Relaxed structures: Pm-3m HoRh(100) on Fd-3m MgSc2S4(100)

5 cells of HoRh(100) on 1 of MgSc2S4(100), with [02-1] along [011]; the film is strained by −0.3% and −0.3% in the plane and +0.5% along its normal. The learned potential PET-MAD placed the film on the substrate, for up to three pairs of terminations. DFT then relaxed up to 6 Å on each side of the interface, with the rest of the substrate held and the rest of the film rigid, and the same atoms of each slab alone.

The interface (20 Ho, 7 Mg, 20 Rh, 28 S and 14 Sc atoms), relaxed in r2SCAN+rVV10:
89
Lattice="7.5195 0 0 0 7.5195 0 0 0 44.8" pbc="T T F"
S 5.632 0.377 6.717
S 1.776 1.713 7.452
Sc 3.732 0.363 8.007
Mg 7.416 0.268 8.229
S 3.67 5.584 9.391
Sc 1.825 3.394 9.486
S 0.039 5.493 9.637
S 3.916 1.965 9.964
S 7.278 2.042 9.959
Sc 5.59 3.922 9.955
Mg 3.811 7.317 11.208
S 1.825 3.767 12.179
Sc 0.116 5.681 12.325
Sc 0.025 1.949 12.434
S 5.797 3.899 12.41
S 1.787 0.047 12.482
S 5.83 7.513 12.498
Mg 3.76 3.76 13.72
Sc 1.88 0 15.049
Sc 5.64 0 15.049
S 0 1.769 14.97
S 0 5.751 14.97
S 3.76 1.769 15.127
S 3.76 5.751 15.127
Mg 0 3.76 16.378
S 1.991 0 17.629
S 5.529 0 17.629
Sc 3.76 1.88 17.707
Sc 3.76 5.64 17.707
S 1.991 3.76 17.786
S 5.529 3.76 17.786
Mg 0 0 19.037
S 3.758 2.011 20.266
Sc 1.837 3.753 20.327
S 3.776 5.491 20.266
Sc 5.65 3.72 20.403
S 7.508 1.953 20.535
S 7.472 5.525 20.467
Mg 3.85 0.001 21.561
S 1.835 3.803 22.828
S 5.757 3.753 23.048
Sc 0.042 5.63 23.048
S 1.903 7.443 23.011
Sc 0.192 1.906 23.174
S 5.751 0.049 23.312
Mg 3.602 3.763 24.493
Rh 5.653 1.97 24.808
Sc 3.715 7.258 24.898
S 0.424 5.451 25.538
S 2.481 1.766 25.719
Rh 0.605 3.117 25.909
Rh 6.439 7.185 25.858
Rh 5.6 4.417 26.17
Rh 2.652 5.464 26.358
Ho 6.268 1.876 27.625
Ho 1.665 0.27 27.763
Ho 3.282 3.277 27.805
Ho 4.794 6.388 27.936
Ho 0.213 4.803 28.088
Rh 3.974 1.096 29.56
Rh 1.006 2.511 29.564
Rh 5.467 4.051 29.581
Rh 2.502 5.58 29.585
Rh 7.03 7.146 29.595
Ho 1.742 0.326 31.254
Ho 6.254 1.83 31.254
Ho 3.246 3.334 31.254
Ho 0.238 4.838 31.254
Ho 4.75 6.342 31.254
Rh 3.998 1.078 32.949
Rh 0.99 2.582 32.949
Rh 5.502 4.086 32.949
Rh 2.494 5.59 32.949
Rh 7.006 7.093 32.949
Ho 1.744 0.323 34.664
Ho 6.256 1.827 34.664
Ho 3.248 3.331 34.664
Ho 0.24 4.835 34.664
Ho 4.752 6.339 34.664
Rh 3.995 1.08 36.462
Rh 0.987 2.584 36.462
Rh 5.499 4.088 36.462
Rh 2.491 5.592 36.462
Rh 7.003 7.096 36.462
Ho 1.738 0.327 38.051
Ho 6.25 1.831 38.051
Ho 3.242 3.335 38.051
Ho 0.234 4.839 38.051
Ho 4.746 6.343 38.051

The strained slab of Pm-3m HoRh(100) alone (20 Ho and 20 Rh atoms), relaxed in r2SCAN+rVV10:
40
Lattice="7.5195 0 0 0 7.5195 0 0 0 25.6" pbc="T T F"
Rh 4.053 1.069 7.151
Rh 1.046 2.573 7.151
Rh 5.557 4.077 7.151
Rh 2.55 5.581 7.151
Rh 7.061 7.085 7.151
Ho 1.798 0.317 8.432
Ho 6.309 1.821 8.432
Ho 3.302 3.325 8.432
Ho 0.294 4.829 8.432
Ho 4.806 6.333 8.432
Rh 4.054 1.07 10.178
Rh 1.046 2.574 10.178
Rh 5.558 4.078 10.178
Rh 2.55 5.582 10.178
Rh 7.062 7.085 10.178
Ho 1.798 0.319 11.795
Ho 6.31 1.822 11.795
Ho 3.302 3.326 11.795
Ho 0.294 4.83 11.795
Ho 4.806 6.334 11.795
Rh 4.054 1.071 13.49
Rh 1.046 2.574 13.49
Rh 5.558 4.078 13.49
Rh 2.55 5.582 13.49
Rh 7.062 7.086 13.49
Ho 1.801 0.316 15.206
Ho 6.312 1.819 15.206
Ho 3.304 3.323 15.206
Ho 0.297 4.827 15.206
Ho 4.808 6.331 15.206
Rh 4.051 1.073 17.003
Rh 1.043 2.577 17.003
Rh 5.555 4.081 17.003
Rh 2.547 5.585 17.003
Rh 7.059 7.088 17.003
Ho 1.794 0.32 18.593
Ho 6.306 1.824 18.593
Ho 3.298 3.328 18.593
Ho 0.29 4.832 18.593
Ho 4.802 6.336 18.593

The interface (20 Ho, 7 Mg, 20 Rh, 28 S and 14 Sc atoms), relaxed in r2SCAN+rVV10:
89
Lattice="7.5195 0 0 0 7.5195 0 0 0 46.08" pbc="T T F"
S 5.632 0.377 6.846
S 1.776 1.713 7.581
Sc 3.732 0.363 8.136
Mg 7.416 0.268 8.358
S 3.67 5.584 9.52
Sc 1.825 3.394 9.616
S 0.039 5.493 9.766
S 3.916 1.965 10.093
S 7.278 2.042 10.088
Sc 5.59 3.922 10.084
Mg 3.811 7.317 11.337
S 1.825 3.767 12.309
S 5.797 3.899 12.539
Sc 0.116 5.681 12.455
S 1.787 0.047 12.612
Sc 0.025 1.949 12.563
S 5.83 7.513 12.627
Mg 3.76 3.76 13.849
S 0 1.769 15.1
S 0 5.751 15.1
Sc 1.88 0 15.178
Sc 5.64 0 15.178
S 3.76 1.769 15.257
S 3.76 5.751 15.257
Mg 0 3.76 16.508
S 1.991 0 17.758
S 5.529 0 17.758
Sc 3.76 1.88 17.837
Sc 3.76 5.64 17.837
S 1.991 3.76 17.915
S 5.529 3.76 17.915
Mg 0 0 19.166
S 3.739 2.045 20.411
S 3.748 5.538 20.423
Sc 1.834 3.818 20.482
Sc 5.611 3.795 20.505
S 7.463 2.005 20.55
S 7.443 5.569 20.653
Mg 3.971 0.046 21.72
S 1.747 7.488 22.87
Sc 0.01 1.859 23.017
S 1.73 3.75 23.027
S 5.779 3.683 23.156
Sc 0.002 5.625 23.277
S 5.578 7.498 23.664
Mg 3.758 3.922 24.565
Sc 3.144 7.143 24.898
S 2.503 1.931 25.713
S 0.838 5.816 25.8
Ho 5.926 6.346 27.439
Ho 0.004 3.436 27.605
Ho 2.9 4.939 27.639
Ho 1.389 0.379 27.728
Ho 4.378 1.924 27.692
Rh 6.669 1.148 29.173
Rh 5.226 4.179 29.182
Rh 3.698 7.15 29.193
Rh 2.13 2.701 29.319
Rh 0.613 5.621 29.304
Ho 5.918 6.413 30.947
Ho 1.407 0.394 31.032
Ho 4.418 1.905 31.014
Ho 7.416 3.4 31.004
Ho 2.918 4.917 31.007
Rh 6.672 1.149 32.662
Rh 2.161 2.653 32.662
Rh 5.168 4.157 32.662
Rh 0.657 5.661 32.662
Rh 3.665 7.165 32.662
Ho 1.409 0.397 34.357
Ho 4.416 1.901 34.357
Ho 7.424 3.405 34.357
Ho 2.913 4.909 34.357
Ho 5.92 6.413 34.357
Rh 6.672 1.146 36.005
Rh 2.16 2.65 36.005
Rh 5.168 4.154 36.005
Rh 0.656 5.658 36.005
Rh 3.664 7.162 36.005
Ho 1.407 0.39 37.794
Ho 4.415 1.894 37.794
Ho 7.423 3.398 37.794
Ho 2.911 4.902 37.794
Ho 5.919 6.406 37.794
Rh 6.671 1.14 39.141
Rh 2.159 2.644 39.141
Rh 5.167 4.148 39.141
Rh 0.655 5.652 39.141
Rh 3.663 7.156 39.141

The strained slab of Pm-3m HoRh(100) alone (20 Ho and 20 Rh atoms), relaxed in r2SCAN+rVV10:
40
Lattice="7.5195 0 0 0 7.5195 0 0 0 25.6" pbc="T T F"
Ho 1.408 0.368 7.14
Ho 4.416 1.872 7.14
Ho 7.424 3.376 7.14
Ho 2.912 4.88 7.14
Ho 5.92 6.383 7.14
Rh 6.672 1.12 8.638
Rh 2.16 2.623 8.638
Rh 5.168 4.128 8.638
Rh 0.657 5.631 8.638
Rh 3.664 7.136 8.638
Ho 1.409 0.368 10.462
Ho 4.417 1.872 10.462
Ho 7.425 3.376 10.461
Ho 2.913 4.88 10.462
Ho 5.921 6.384 10.462
Rh 6.673 1.12 12.109
Rh 2.161 2.624 12.109
Rh 5.169 4.128 12.109
Rh 0.658 5.631 12.109
Rh 3.665 7.135 12.109
Ho 1.409 0.368 13.804
Ho 4.417 1.872 13.804
Ho 7.425 3.376 13.804
Ho 2.913 4.88 13.804
Ho 5.921 6.383 13.804
Rh 6.673 1.117 15.452
Rh 2.161 2.62 15.452
Rh 5.169 4.124 15.452
Rh 0.657 5.628 15.452
Rh 3.665 7.132 15.452
Ho 1.408 0.361 17.241
Ho 4.416 1.864 17.241
Ho 7.423 3.368 17.241
Ho 2.912 4.872 17.241
Ho 5.92 6.376 17.241
Rh 6.672 1.111 18.588
Rh 2.16 2.614 18.588
Rh 5.168 4.118 18.588
Rh 0.656 5.622 18.588
Rh 3.664 7.126 18.588
